Relaxed surfaces of CaTi2O4 (Cmcm)

Miller indices refer to the conventional cell with roughly a = 3.1 Å, b = 9.7 Å, c = 10.0 Å. A slab's termination, or an adsorbate's site, needn't be the most stable one. Unless it was free, the lattice is the bulk crystal's, which may come from another functional.

A (130) slab with OH added as an adsorbate (8 Ca, 1 H, 33 O and 16 Ti atoms, net moment 1 μB), relaxed in r2SCAN with the first 28 atoms held:
58
Lattice="6.7895 0 0 0 9.9645 0 0 0 23.3625" pbc="T T F"
O 4.85 2.491 6.133
Ca 0.37 2.49 6.327
O 2.266 1.033 6.693
O 2.266 3.948 6.692
Ti 4.269 0.815 6.93
Ti 4.268 4.167 6.93
O 6.353 0.137 7.035
O 6.353 4.844 7.035
Ti 1.462 5.537 7.46
O 3.602 5.97 7.547
O 3.602 8.976 7.548
Ti 1.462 9.408 7.46
O 0.941 7.473 7.573
Ca 5.359 7.473 7.634
O 0.189 2.49 8.608
Ca 2.483 2.491 8.6
O 4.446 1.108 8.876
O 4.446 3.874 8.876
Ti 6.508 0.611 8.995
Ti 6.508 4.37 8.995
O 1.679 4.99 9.361
O 1.679 9.955 9.361
Ti 3.692 5.67 9.521
Ti 3.692 9.276 9.521
O 5.704 6.057 9.687
O 5.704 8.888 9.687
O 3.077 7.473 10.021
Ca 0.743 7.473 10.054
O 2.359 2.458 10.846
Ca 4.731 2.515 10.853
O 6.532 1.076 11.103
O 6.52 3.941 11.149
Ti 1.691 0.721 11.309
Ti 1.674 4.272 11.37
O 3.719 4.958 11.503
O 3.725 9.953 11.471
Ti 5.726 9.338 11.821
Ti 5.693 5.61 11.869
O 0.967 6.102 11.994
O 1.005 8.906 11.967
O 5.209 7.483 12.249
Ca 2.893 7.555 12.298
O 1.827 1.076 13.152
O 4.497 2.52 13.332
Ti 3.911 0.582 13.359
O 1.793 3.986 13.378
Ti 3.948 4.447 13.415
O 5.826 9.879 13.74
Ca 0.101 2.408 13.807
O 5.825 5.168 13.843
Ti 1.137 5.808 13.928
Ti 1 9.347 14.062
O 3.137 6.053 14.152
O 3.159 9.044 14.17
Ca 5.037 7.515 14.53
O 0.582 7.547 14.618
O 0.75 0.756 15.527
H 1.546 0.94 16.035

A (130) slab with OH added as an adsorbate (8 Ca, 1 H, 33 O and 16 Ti atoms, net moment 1 μB), relaxed in r2SCAN with the first 28 atoms held:
58
Lattice="6.7895 0 0 0 9.9645 0 0 0 23.3625" pbc="T T F"
O 4.85 2.491 6.133
Ca 0.37 2.49 6.327
O 2.266 1.033 6.693
O 2.266 3.948 6.692
Ti 4.269 0.815 6.93
Ti 4.268 4.167 6.93
O 6.353 0.137 7.035
O 6.353 4.844 7.035
Ti 1.462 5.537 7.46
O 3.602 5.97 7.547
O 3.602 8.976 7.548
Ti 1.462 9.408 7.46
O 0.941 7.473 7.573
Ca 5.359 7.473 7.634
O 0.189 2.49 8.608
Ca 2.483 2.491 8.6
O 4.446 1.108 8.876
O 4.446 3.874 8.876
Ti 6.508 0.611 8.995
Ti 6.508 4.37 8.995
O 1.679 4.99 9.361
O 1.679 9.955 9.361
Ti 3.692 5.67 9.521
Ti 3.692 9.276 9.521
O 5.704 6.057 9.687
O 5.704 8.888 9.687
O 3.077 7.473 10.021
Ca 0.743 7.473 10.054
O 2.366 2.476 10.831
Ca 4.707 2.491 10.814
O 6.529 1.065 11.165
O 6.531 3.903 11.175
Ti 1.756 0.684 11.333
Ti 1.751 4.289 11.33
O 3.796 0.013 11.516
O 3.772 4.956 11.491
Ti 5.724 5.597 11.853
Ti 5.78 9.328 11.861
O 0.995 6.086 11.959
O 1.022 8.876 11.976
Ca 2.915 7.542 12.304
O 5.247 7.497 12.259
O 1.83 1.028 13.26
Ca 0.064 2.514 13.303
O 4.482 2.508 13.286
O 1.841 3.995 13.299
Ti 3.939 0.566 13.413
Ti 3.972 4.44 13.391
O 5.872 5.129 13.825
O 5.899 9.942 13.814
Ti 1.154 5.783 13.901
Ti 0.992 9.37 14.086
O 3.172 6.028 14.152
O 3.22 8.991 14.178
O 0.609 7.521 14.508
Ca 5.061 7.455 14.544
O 0.986 0.16 15.813
H 1.817 0.104 16.295

A (130) slab (8 Ca, 32 O and 16 Ti atoms, net moment 2 μB), relaxed in r2SCAN with the first 28 atoms held:
56
Lattice="6.7895 0 0 0 9.9645 0 0 0 23.3625" pbc="T T F"
O 4.85 2.491 6.133
Ca 0.37 2.49 6.327
O 2.266 1.033 6.693
O 2.266 3.948 6.692
Ti 4.269 0.815 6.93
Ti 4.268 4.167 6.93
O 6.353 0.137 7.035
O 6.353 4.844 7.035
Ti 1.462 5.537 7.46
O 3.602 5.97 7.547
O 3.602 8.976 7.548
Ti 1.462 9.408 7.46
O 0.941 7.473 7.573
Ca 5.359 7.473 7.634
O 0.189 2.49 8.608
Ca 2.483 2.491 8.6
O 4.446 1.108 8.876
O 4.446 3.874 8.876
Ti 6.508 0.611 8.995
Ti 6.508 4.37 8.995
O 1.679 4.99 9.361
O 1.679 9.955 9.361
Ti 3.692 5.67 9.521
Ti 3.692 9.276 9.521
O 5.704 6.057 9.687
O 5.704 8.888 9.687
O 3.077 7.473 10.021
Ca 0.743 7.473 10.054
O 2.382 2.523 10.835
Ca 4.708 2.488 10.809
O 6.532 1.073 11.175
O 6.534 3.907 11.182
Ti 1.766 4.281 11.343
Ti 1.759 0.685 11.356
O 3.79 0.015 11.498
O 3.771 4.989 11.511
Ti 5.739 5.596 11.869
Ti 5.74 9.357 11.868
O 1.01 6.081 11.986
O 1.002 8.831 11.986
Ca 2.969 7.467 12.261
O 5.262 7.475 12.259
Ca 0.09 2.525 13.241
O 1.843 1.001 13.289
O 4.512 2.483 13.295
O 1.859 3.997 13.338
Ti 3.999 0.553 13.404
Ti 3.988 4.43 13.407
O 5.893 5.11 13.831
O 5.889 9.808 13.837
Ti 1.188 5.798 13.934
Ti 1.172 9.145 13.923
O 3.194 6.023 14.174
O 3.172 8.944 14.164
Ca 5.083 7.473 14.539
O 0.599 7.469 14.735

A (130) slab with OH added as an adsorbate (8 Ca, 1 H, 33 O and 16 Ti atoms, net moment 1 μB), relaxed in r2SCAN+U with the first 16 atoms held:
58
Lattice="6.8321 0 0 0 9.9861 0 0 0 23.3844" pbc="T T F"
O 0.111 2.499 6.173
Ca 2.421 2.503 6.343
O 4.327 1.046 6.662
O 4.329 3.951 6.662
Ti 6.39 0.786 6.918
Ti 6.388 4.211 6.919
O 1.619 0.143 7.087
O 1.623 4.848 7.088
Ti 3.621 5.591 7.346
Ti 3.619 9.395 7.345
O 5.723 5.998 7.462
O 3.009 7.491 7.503
O 5.722 8.985 7.461
Ca 0.649 7.492 7.615
O 2.218 2.498 8.619
Ca 4.514 2.497 8.579
O 6.425 1.099 8.927
O 6.427 3.897 8.928
Ti 1.659 0.66 9.069
Ti 1.655 4.316 9.063
O 3.677 5.021 9.294
O 3.67 9.943 9.329
Ti 5.711 5.694 9.518
Ti 5.717 9.285 9.528
O 0.945 6.071 9.739
O 0.931 8.889 9.662
Ca 2.804 7.528 9.979
O 5.124 7.48 10.029
O 4.342 2.488 10.859
Ca 6.693 2.464 10.941
O 1.667 1.037 11.19
O 1.667 3.925 11.164
Ti 3.706 4.271 11.334
Ti 3.702 0.727 11.408
O 5.769 0.035 11.576
O 5.836 4.98 11.57
Ti 1.012 5.647 11.835
Ti 0.947 9.309 11.822
O 2.939 6.074 11.925
O 3.021 8.869 11.965
O 0.386 7.436 12.237
Ca 4.882 7.401 12.344
O 3.742 3.941 13.286
O 6.438 2.452 13.439
O 3.695 0.979 13.477
Ti 5.746 4.338 13.52
Ti 5.809 0.556 13.556
O 0.95 5.098 13.625
Ca 1.999 2.568 13.764
O 0.96 9.748 13.822
Ti 3.041 9.14 13.969
Ti 2.981 5.568 14.226
O 5.093 8.881 14.206
O 5.123 5.947 14.274
Ca 0.172 7.465 14.541
O 2.488 7.404 14.652
O 2.498 4.162 15.618
H 3.204 3.877 16.203

A (130) slab with OH added as an adsorbate (8 Ca, 1 H, 33 O and 16 Ti atoms, net moment 1 μB), relaxed in r2SCAN+U with the first 16 atoms held:
58
Lattice="6.8321 0 0 0 9.9861 0 0 0 23.3844" pbc="T T F"
O 0.111 2.499 6.173
Ca 2.421 2.503 6.343
O 4.327 1.046 6.662
O 4.329 3.951 6.662
Ti 6.39 0.786 6.918
Ti 6.388 4.211 6.919
O 1.619 0.143 7.087
O 1.623 4.848 7.088
Ti 3.621 5.591 7.346
Ti 3.619 9.395 7.345
O 5.723 5.998 7.462
O 3.009 7.491 7.503
O 5.722 8.985 7.461
Ca 0.649 7.492 7.615
O 2.218 2.498 8.619
Ca 4.514 2.497 8.579
O 6.422 1.102 8.931
O 6.423 3.894 8.93
Ti 1.652 0.673 9.065
Ti 1.656 4.332 9.061
O 3.674 5.041 9.296
O 3.667 9.96 9.345
Ti 5.721 5.698 9.517
Ti 5.707 9.289 9.525
O 0.939 6.098 9.652
O 0.923 8.903 9.711
Ca 2.799 7.475 9.983
O 5.125 7.5 10.03
O 4.349 2.503 10.863
Ca 6.704 2.504 10.943
O 1.672 1.038 11.194
O 1.666 3.944 11.17
Ti 3.697 0.804 11.358
Ti 3.702 4.336 11.353
O 5.774 0.069 11.593
O 5.773 4.994 11.574
Ti 0.974 5.676 11.792
Ti 0.909 9.325 11.813
O 3.032 6.104 11.941
O 3.018 8.872 12.008
Ca 4.909 7.381 12.342
O 0.376 7.525 12.286
O 3.76 3.971 13.305
O 3.642 1.026 13.472
O 6.427 2.464 13.458
Ti 5.795 4.397 13.543
Ti 5.724 0.616 13.556
O 0.971 5.145 13.747
Ca 1.968 2.717 13.814
Ti 2.928 9.214 13.84
O 1.049 9.815 13.856
Ti 2.99 5.611 14.165
O 4.976 8.952 14.18
O 5.149 6.003 14.282
Ca 0.193 7.392 14.558
O 2.532 7.528 14.571
O 2.589 4.271 15.657
H 3.342 4.051 16.215

A (130) slab with O added as an adsorbate (8 Ca, 33 O and 16 Ti atoms), relaxed in r2SCAN+U with the first 16 atoms held:
57
Lattice="6.8321 0 0 0 9.9861 0 0 0 23.3844" pbc="T T F"
O 0.111 2.499 6.173
Ca 2.421 2.503 6.343
O 4.327 1.046 6.662
O 4.329 3.951 6.662
Ti 6.39 0.786 6.918
Ti 6.388 4.211 6.919
O 1.619 0.143 7.087
O 1.623 4.848 7.088
Ti 3.621 5.591 7.346
Ti 3.619 9.395 7.345
O 5.723 5.998 7.462
O 3.009 7.491 7.503
O 5.722 8.985 7.461
Ca 0.649 7.492 7.615
O 2.218 2.498 8.619
Ca 4.514 2.497 8.579
O 6.428 1.103 8.927
O 6.424 3.893 8.925
Ti 1.666 0.664 9.07
Ti 1.654 4.315 9.069
O 3.67 5.026 9.33
O 3.69 9.968 9.29
Ti 5.713 5.698 9.525
Ti 5.724 9.288 9.523
O 0.93 6.072 9.712
O 0.946 8.896 9.665
Ca 2.808 7.503 9.97
O 5.138 7.483 10.026
O 4.325 2.484 10.868
Ca 6.663 2.483 10.904
O 1.67 1.082 11.204
O 1.674 3.925 11.218
Ti 3.72 4.217 11.333
Ti 3.714 0.627 11.389
O 5.788 0.007 11.586
O 5.787 4.927 11.568
Ti 0.915 5.671 11.807
O 3.032 8.874 11.838
Ti 1.003 9.292 11.812
O 3.012 6.103 11.98
O 0.37 7.453 12.306
Ca 4.89 7.593 12.354
O 3.736 1.005 13.393
Ca 1.954 2.403 13.362
O 6.422 2.513 13.387
O 3.687 3.966 13.407
Ti 5.738 4.382 13.54
Ti 5.789 0.61 13.551
O 1.086 5.117 13.822
Ti 2.939 5.755 13.833
O 1.055 9.805 13.771
O 5 6.018 14.166
O 5.128 8.963 14.256
Ti 3.061 9.407 14.423
O 2.567 7.425 14.511
Ca 0.231 7.626 14.59
O 2.877 0.011 15.941

A (130) slab with O added as an adsorbate (8 Ca, 33 O and 16 Ti atoms, net moment 2 μB), relaxed in r2SCAN+U with the first 16 atoms held:
57
Lattice="6.8321 0 0 0 9.9861 0 0 0 23.3844" pbc="T T F"
O 0.111 2.499 6.173
Ca 2.421 2.503 6.343
O 4.327 1.046 6.662
O 4.329 3.951 6.662
Ti 6.39 0.786 6.918
Ti 6.388 4.211 6.919
O 1.619 0.143 7.087
O 1.623 4.848 7.088
Ti 3.621 5.591 7.346
Ti 3.619 9.395 7.345
O 5.723 5.998 7.462
O 3.009 7.491 7.503
O 5.722 8.985 7.461
Ca 0.649 7.492 7.615
O 2.218 2.498 8.619
Ca 4.514 2.497 8.579
O 6.418 1.105 8.928
O 6.436 3.89 8.925
Ti 1.67 4.324 9.049
Ti 1.651 0.662 9.058
O 3.68 9.969 9.285
O 3.675 5.007 9.359
Ti 5.717 5.694 9.526
Ti 5.714 9.287 9.516
O 0.934 8.879 9.638
O 0.939 6.063 9.697
Ca 2.796 7.489 9.983
O 5.129 7.483 10.02
O 4.291 2.54 10.874
Ca 6.682 2.483 10.935
O 1.643 1.055 11.145
O 1.732 3.927 11.194
Ti 3.673 0.655 11.351
Ti 3.619 4.206 11.45
O 5.76 0.035 11.572
O 5.708 4.902 11.561
Ti 0.912 5.7 11.823
Ti 0.971 9.304 11.775
O 3.009 8.889 11.868
O 2.993 6.082 11.967
O 0.327 7.473 12.274
Ca 4.847 7.581 12.337
O 3.739 1.03 13.313
O 3.673 3.938 13.302
O 6.465 2.518 13.442
Ti 5.774 0.612 13.533
Ti 5.876 4.412 13.531
O 1.017 9.828 13.727
O 0.959 5.191 13.816
Ca 1.982 2.287 13.871
Ti 3.049 5.861 13.984
O 5.039 6.01 14.203
O 5.064 8.997 14.266
Ti 3.01 9.468 14.366
Ca 0.204 7.568 14.554
O 2.508 7.538 14.661
O 2.722 0.488 15.676

A (130) slab with O added as an adsorbate (8 Ca, 33 O and 16 Ti atoms), relaxed in r2SCAN+U with the first 16 atoms held:
57
Lattice="6.8321 0 0 0 9.9861 0 0 0 23.3844" pbc="T T F"
O 0.111 2.499 6.173
Ca 2.421 2.503 6.343
O 4.327 1.046 6.662
O 4.329 3.951 6.662
Ti 6.39 0.786 6.918
Ti 6.388 4.211 6.919
O 1.619 0.143 7.087
O 1.623 4.848 7.088
Ti 3.621 5.591 7.346
Ti 3.619 9.395 7.345
O 5.723 5.998 7.462
O 3.009 7.491 7.503
O 5.722 8.985 7.461
Ca 0.649 7.492 7.615
O 2.218 2.498 8.619
Ca 4.514 2.497 8.579
O 6.438 1.103 8.918
O 6.415 3.89 8.928
Ti 1.662 0.682 9.032
Ti 1.648 4.338 9.077
O 3.686 0.009 9.32
O 3.661 5.029 9.33
Ti 5.705 5.688 9.536
Ti 5.732 9.274 9.511
O 0.952 8.898 9.641
O 0.918 6.085 9.675
Ca 2.789 7.451 9.99
O 5.12 7.495 10.018
O 4.29 2.468 10.86
Ca 6.669 2.526 10.948
O 1.715 1.073 11.141
O 1.646 3.943 11.189
Ti 3.598 0.695 11.342
Ti 3.675 4.247 11.422
O 5.711 0.054 11.527
O 5.749 4.91 11.583
Ti 0.926 5.652 11.839
Ti 0.934 9.264 11.763
O 2.994 8.915 11.858
O 2.998 6.091 11.975
O 0.324 7.499 12.26
Ca 4.839 7.566 12.343
O 3.711 1.065 13.163
O 6.46 2.512 13.441
Ti 5.825 0.628 13.494
O 3.682 4 13.494
Ti 5.801 4.434 13.577
O 0.986 9.841 13.687
O 0.952 5.211 13.843
Ca 2.003 2.415 13.87
Ti 3.032 5.839 13.991
O 5.088 6.089 14.208
O 5.024 9.055 14.222
Ti 2.994 9.467 14.314
Ca 0.196 7.53 14.542
O 2.507 7.586 14.649
O 2.746 0.578 15.561

A (130) slab with O added as an adsorbate (8 Ca, 33 O and 16 Ti atoms), relaxed in r2SCAN+U with the first 16 atoms held:
57
Lattice="6.8321 0 0 0 9.9861 0 0 0 23.3844" pbc="T T F"
O 0.111 2.499 6.173
Ca 2.421 2.503 6.343
O 4.327 1.046 6.662
O 4.329 3.951 6.662
Ti 6.39 0.786 6.918
Ti 6.388 4.211 6.919
O 1.619 0.143 7.087
O 1.623 4.848 7.088
Ti 3.621 5.591 7.346
Ti 3.619 9.395 7.345
O 5.723 5.998 7.462
O 3.009 7.491 7.503
O 5.722 8.985 7.461
Ca 0.649 7.492 7.615
O 2.218 2.498 8.619
Ca 4.514 2.497 8.579
O 6.429 1.103 8.926
O 6.425 3.895 8.924
Ti 1.66 0.676 9.069
Ti 1.661 4.328 9.069
O 3.675 5.035 9.319
O 3.686 9.98 9.296
Ti 5.724 5.703 9.526
Ti 5.718 9.291 9.522
O 0.938 6.086 9.664
O 0.944 8.921 9.74
Ca 2.81 7.454 9.959
O 5.133 7.503 10.026
O 4.323 2.496 10.869
Ca 6.666 2.523 10.904
O 1.668 1.092 11.199
O 1.677 3.934 11.215
Ti 3.721 0.708 11.358
Ti 3.727 4.299 11.382
O 5.832 0.013 11.585
O 5.786 4.953 11.557
Ti 0.957 5.686 11.816
O 2.927 8.896 11.836
O 3.031 6.115 11.941
Ti 1.067 9.32 11.868
O 0.392 7.544 12.248
Ca 4.88 7.583 12.349
O 3.709 1.027 13.351
Ca 1.974 2.527 13.384
O 6.434 2.522 13.377
O 3.73 4.018 13.428
Ti 5.738 0.675 13.518
Ti 5.823 4.444 13.545
O 1.013 9.86 13.649
O 0.991 5.172 13.792
Ti 3.051 5.821 13.962
O 5.133 6.098 14.184
O 5.104 9.021 14.263
Ti 3.099 9.424 14.46
Ca 0.215 7.523 14.565
O 2.524 7.539 14.592
O 2.833 0.155 15.91

A (130) slab with O added as an adsorbate (8 Ca, 33 O and 16 Ti atoms), relaxed in r2SCAN+U with the first 16 atoms held:
57
Lattice="6.8321 0 0 0 9.9861 0 0 0 23.3844" pbc="T T F"
O 0.111 2.499 6.173
Ca 2.421 2.503 6.343
O 4.327 1.046 6.662
O 4.329 3.951 6.662
Ti 6.39 0.786 6.918
Ti 6.388 4.211 6.919
O 1.619 0.143 7.087
O 1.623 4.848 7.088
Ti 3.621 5.591 7.346
Ti 3.619 9.395 7.345
O 5.723 5.998 7.462
O 3.009 7.491 7.503
O 5.722 8.985 7.461
Ca 0.649 7.492 7.615
O 2.218 2.498 8.619
Ca 4.514 2.497 8.579
O 6.441 1.104 8.918
O 6.418 3.888 8.924
Ti 1.67 0.676 9.043
Ti 1.652 4.328 9.076
O 3.693 0.014 9.312
O 3.668 5.027 9.321
Ti 5.714 5.693 9.531
Ti 5.728 9.279 9.511
O 0.93 6.076 9.678
O 0.953 8.907 9.658
Ca 2.8 7.456 9.976
O 5.134 7.496 10.014
O 4.282 2.469 10.861
Ca 6.639 2.51 10.913
O 1.725 1.089 11.178
O 1.656 3.913 11.219
Ti 3.621 0.678 11.39
Ti 3.705 4.27 11.388
O 5.716 0.058 11.534
O 5.764 4.921 11.557
Ti 0.937 5.662 11.828
O 3.005 8.908 11.805
Ti 0.952 9.268 11.786
O 3.006 6.096 11.952
O 0.34 7.498 12.273
Ca 4.846 7.567 12.347
O 3.688 1.052 13.215
O 6.425 2.507 13.366
O 3.72 4.01 13.441
Ti 5.838 0.61 13.512
Ca 1.935 2.583 13.477
Ti 5.804 4.427 13.55
O 1.009 9.853 13.722
O 0.992 5.113 13.802
Ti 3.042 5.823 13.975
O 5.118 6.083 14.198
O 5.058 9.03 14.209
Ti 2.991 9.446 14.386
Ca 0.188 7.539 14.566
O 2.5 7.539 14.61
O 2.843 0.275 15.804

A (130) slab with O2H added as an adsorbate (8 Ca, 1 H, 34 O and 16 Ti atoms, net moment 1 μB), relaxed in r2SCAN+U with the first 16 atoms held:
59
Lattice="6.8321 0 0 0 9.9861 0 0 0 23.3844" pbc="T T F"
O 0.111 2.499 6.173
Ca 2.421 2.503 6.343
O 4.327 1.046 6.662
O 4.329 3.951 6.662
Ti 6.39 0.786 6.918
Ti 6.388 4.211 6.919
O 1.619 0.143 7.087
O 1.623 4.848 7.088
Ti 3.621 5.591 7.346
Ti 3.619 9.395 7.345
O 5.723 5.998 7.462
O 3.009 7.491 7.503
O 5.722 8.985 7.461
Ca 0.649 7.492 7.615
O 2.218 2.498 8.619
Ca 4.514 2.497 8.579
O 6.423 1.104 8.925
O 6.423 3.893 8.922
Ti 1.659 0.671 9.068
Ti 1.661 4.321 9.062
O 3.671 5.038 9.331
O 3.677 9.959 9.319
Ti 5.721 5.7 9.516
Ti 5.72 9.283 9.52
O 0.943 6.086 9.657
O 0.941 8.906 9.677
Ca 2.795 7.489 9.999
O 5.123 7.489 10.02
O 4.314 2.505 10.88
Ca 6.653 2.501 10.893
O 1.673 1.085 11.215
O 1.672 3.918 11.193
Ti 3.729 0.713 11.359
Ti 3.71 4.314 11.381
O 5.772 0.041 11.564
O 5.773 4.947 11.554
Ti 0.951 5.678 11.777
Ti 0.953 9.316 11.814
O 3.022 8.883 11.948
O 3.016 6.062 12.059
O 0.379 7.495 12.258
Ca 4.899 7.47 12.33
Ca 1.957 2.464 13.306
O 3.737 0.995 13.422
O 6.441 2.494 13.379
O 3.721 3.958 13.438
Ti 5.838 0.585 13.543
Ti 5.807 4.388 13.524
O 1.032 5.151 13.721
O 1.011 9.833 13.806
Ti 3.073 9.209 13.948
Ti 2.984 5.594 14.175
O 5.103 6.029 14.154
O 5.138 8.935 14.23
Ca 0.225 7.468 14.518
O 2.579 7.436 14.613
O 2.254 4.868 15.797
O 3.584 5.187 16.3
H 3.456 6.08 16.659

A (130) slab with O2H added as an adsorbate (8 Ca, 1 H, 34 O and 16 Ti atoms, net moment 1 μB), relaxed in r2SCAN+U with the first 16 atoms held:
59
Lattice="6.8321 0 0 0 9.9861 0 0 0 23.3844" pbc="T T F"
O 0.111 2.499 6.173
Ca 2.421 2.503 6.343
O 4.327 1.046 6.662
O 4.329 3.951 6.662
Ti 6.39 0.786 6.918
Ti 6.388 4.211 6.919
O 1.619 0.143 7.087
O 1.623 4.848 7.088
Ti 3.621 5.591 7.346
Ti 3.619 9.395 7.345
O 5.723 5.998 7.462
O 3.009 7.491 7.503
O 5.722 8.985 7.461
Ca 0.649 7.492 7.615
O 2.218 2.498 8.619
Ca 4.514 2.497 8.579
O 6.424 1.104 8.925
O 6.426 3.894 8.926
Ti 1.657 0.673 9.064
Ti 1.661 4.328 9.07
O 3.677 5.028 9.32
O 3.67 9.949 9.314
Ti 5.722 5.697 9.524
Ti 5.718 9.285 9.517
O 0.94 6.08 9.681
O 0.938 8.9 9.681
Ca 2.796 7.491 9.997
O 5.127 7.494 10.019
O 4.328 2.498 10.866
Ca 6.67 2.501 10.906
O 1.667 1.073 11.2
O 1.675 3.922 11.215
Ti 3.707 0.703 11.353
Ti 3.725 4.282 11.362
O 5.779 0.034 11.571
O 5.778 4.952 11.569
Ti 0.957 5.666 11.819
Ti 0.959 9.307 11.801
O 3.027 6.101 11.949
O 3.021 8.906 12.013
O 0.38 7.497 12.274
Ca 4.904 7.522 12.325
O 3.719 1.044 13.35
Ca 1.97 2.525 13.427
O 6.429 2.5 13.414
O 3.739 4.01 13.423
Ti 5.752 0.621 13.528
Ti 5.832 4.411 13.548
O 1.004 5.162 13.817
O 1.042 9.83 13.795
Ti 3.073 5.781 13.95
Ti 2.955 9.359 14.098
O 5.133 6.059 14.22
O 5.039 8.979 14.201
Ca 0.203 7.483 14.542
O 2.548 7.561 14.579
O 2.855 0.236 15.834
O 2.216 1.539 15.776
H 1.349 1.319 16.142

A (130) slab with O2H added as an adsorbate (8 Ca, 1 H, 34 O and 16 Ti atoms, net moment 1 μB), relaxed in r2SCAN+U with the first 16 atoms held:
59
Lattice="6.8321 0 0 0 9.9861 0 0 0 23.3844" pbc="T T F"
O 0.111 2.499 6.173
Ca 2.421 2.503 6.343
O 4.327 1.046 6.662
O 4.329 3.951 6.662
Ti 6.39 0.786 6.918
Ti 6.388 4.211 6.919
O 1.619 0.143 7.087
O 1.623 4.848 7.088
Ti 3.621 5.591 7.346
Ti 3.619 9.395 7.345
O 5.723 5.998 7.462
O 3.009 7.491 7.503
O 5.722 8.985 7.461
Ca 0.649 7.492 7.615
O 2.218 2.498 8.619
Ca 4.514 2.497 8.579
O 6.431 1.104 8.921
O 6.424 3.897 8.924
Ti 1.666 0.682 9.069
Ti 1.658 4.33 9.067
O 3.676 5.029 9.316
O 3.682 9.963 9.308
Ti 5.72 5.703 9.519
Ti 5.725 9.298 9.539
O 0.938 6.093 9.662
O 0.946 8.932 9.759
Ca 2.795 7.48 9.988
O 5.126 7.506 10.011
O 4.312 2.486 10.866
Ca 6.657 2.494 10.901
O 1.69 1.096 11.21
O 1.674 3.935 11.205
Ti 3.761 0.663 11.356
Ti 3.727 4.288 11.36
O 5.85 0.017 11.568
O 5.774 4.982 11.557
Ti 0.956 5.683 11.806
O 3.029 6.11 11.936
O 2.914 8.927 11.93
Ti 0.974 9.371 11.867
O 0.41 7.556 12.252
Ca 4.904 7.552 12.314
O 6.458 2.52 13.244
Ca 1.989 2.482 13.326
O 3.855 1.027 13.36
O 3.72 3.997 13.411
Ti 5.813 4.419 13.534
O 0.877 9.956 13.655
O 0.973 5.181 13.786
Ti 5.732 0.798 13.856
Ti 3.045 5.791 13.946
O 5.116 6.069 14.179
O 5.105 8.957 14.184
Ti 3.174 9.326 14.391
Ca 0.196 7.468 14.561
O 2.503 7.519 14.593
O 5.572 1.333 15.57
O 3.042 0.105 15.851
H 4.762 0.972 15.995

A (130) slab with O2H added as an adsorbate (8 Ca, 1 H, 34 O and 16 Ti atoms, net moment 1 μB), relaxed in r2SCAN+U with the first 16 atoms held:
59
Lattice="6.8321 0 0 0 9.9861 0 0 0 23.3844" pbc="T T F"
O 0.111 2.499 6.173
Ca 2.421 2.503 6.343
O 4.327 1.046 6.662
O 4.329 3.951 6.662
Ti 6.39 0.786 6.918
Ti 6.388 4.211 6.919
O 1.619 0.143 7.087
O 1.623 4.848 7.088
Ti 3.621 5.591 7.346
Ti 3.619 9.395 7.345
O 5.723 5.998 7.462
O 3.009 7.491 7.503
O 5.722 8.985 7.461
Ca 0.649 7.492 7.615
O 2.218 2.498 8.619
Ca 4.514 2.497 8.579
O 6.427 1.107 8.922
O 6.423 3.893 8.928
Ti 1.662 0.672 9.068
Ti 1.656 4.324 9.069
O 3.673 5.029 9.32
O 3.677 9.95 9.313
Ti 5.72 5.698 9.516
Ti 5.73 9.296 9.534
O 0.94 6.082 9.676
O 0.943 8.913 9.704
Ca 2.792 7.494 9.997
O 5.128 7.499 10.001
O 4.323 2.506 10.855
Ca 6.651 2.474 10.908
O 1.694 1.081 11.215
O 1.663 3.915 11.218
Ti 3.741 0.698 11.343
Ti 3.719 4.285 11.361
O 5.822 0.081 11.577
O 5.759 4.987 11.57
Ti 0.953 5.674 11.815
Ti 0.977 9.331 11.841
O 3.016 6.097 11.947
O 3.033 8.899 12.024
O 0.403 7.511 12.272
Ca 4.924 7.476 12.29
O 3.722 1.054 13.307
Ca 1.949 2.506 13.297
O 6.423 2.51 13.386
O 3.719 3.997 13.425
Ti 5.831 4.416 13.539
Ti 5.691 0.657 13.625
O 0.989 5.16 13.805
O 1.106 9.864 13.859
Ti 3.061 5.781 13.952
O 5.048 8.902 14.06
Ti 3.011 9.317 14.071
O 5.116 6.041 14.234
Ca 0.186 7.497 14.544
O 2.521 7.545 14.593
O 3.4 0.248 15.768
O 4.734 0.849 15.793
H 4.515 1.745 16.085

A (130) slab with O2H added as an adsorbate (8 Ca, 1 H, 34 O and 16 Ti atoms, net moment 1 μB), relaxed in r2SCAN+U with the first 16 atoms held:
59
Lattice="6.8321 0 0 0 9.9861 0 0 0 23.3844" pbc="T T F"
O 0.111 2.499 6.173
Ca 2.421 2.503 6.343
O 4.327 1.046 6.662
O 4.329 3.951 6.662
Ti 6.39 0.786 6.918
Ti 6.388 4.211 6.919
O 1.619 0.143 7.087
O 1.623 4.848 7.088
Ti 3.621 5.591 7.346
Ti 3.619 9.395 7.345
O 5.723 5.998 7.462
O 3.009 7.491 7.503
O 5.722 8.985 7.461
Ca 0.649 7.492 7.615
O 2.218 2.498 8.619
Ca 4.514 2.497 8.579
O 6.422 1.104 8.925
O 6.425 3.894 8.926
Ti 1.656 0.674 9.063
Ti 1.66 4.328 9.07
O 3.675 5.028 9.32
O 3.67 9.949 9.316
Ti 5.721 5.698 9.523
Ti 5.718 9.285 9.517
O 0.939 6.081 9.68
O 0.939 8.899 9.676
Ca 2.796 7.491 9.996
O 5.125 7.495 10.019
O 4.327 2.499 10.865
Ca 6.669 2.502 10.908
O 1.666 1.072 11.197
O 1.673 3.923 11.216
Ti 3.705 0.705 11.352
Ti 3.722 4.281 11.364
O 5.776 0.036 11.568
O 5.775 4.958 11.569
Ti 0.956 5.668 11.819
Ti 0.958 9.308 11.795
O 3.024 6.103 11.949
O 3.022 8.908 12.016
O 0.379 7.499 12.273
Ca 4.904 7.522 12.324
O 3.72 1.046 13.357
Ca 1.966 2.525 13.438
O 6.427 2.502 13.403
O 3.736 4.012 13.424
Ti 5.751 0.623 13.526
Ti 5.828 4.414 13.545
O 1.002 5.164 13.817
O 1.049 9.838 13.781
Ti 3.071 5.784 13.949
Ti 2.952 9.361 14.093
O 5.13 6.06 14.22
O 5.049 8.98 14.198
Ca 0.2 7.489 14.539
O 2.549 7.565 14.583
O 2.845 0.228 15.839
O 2.297 1.572 15.769
H 1.544 1.475 16.364
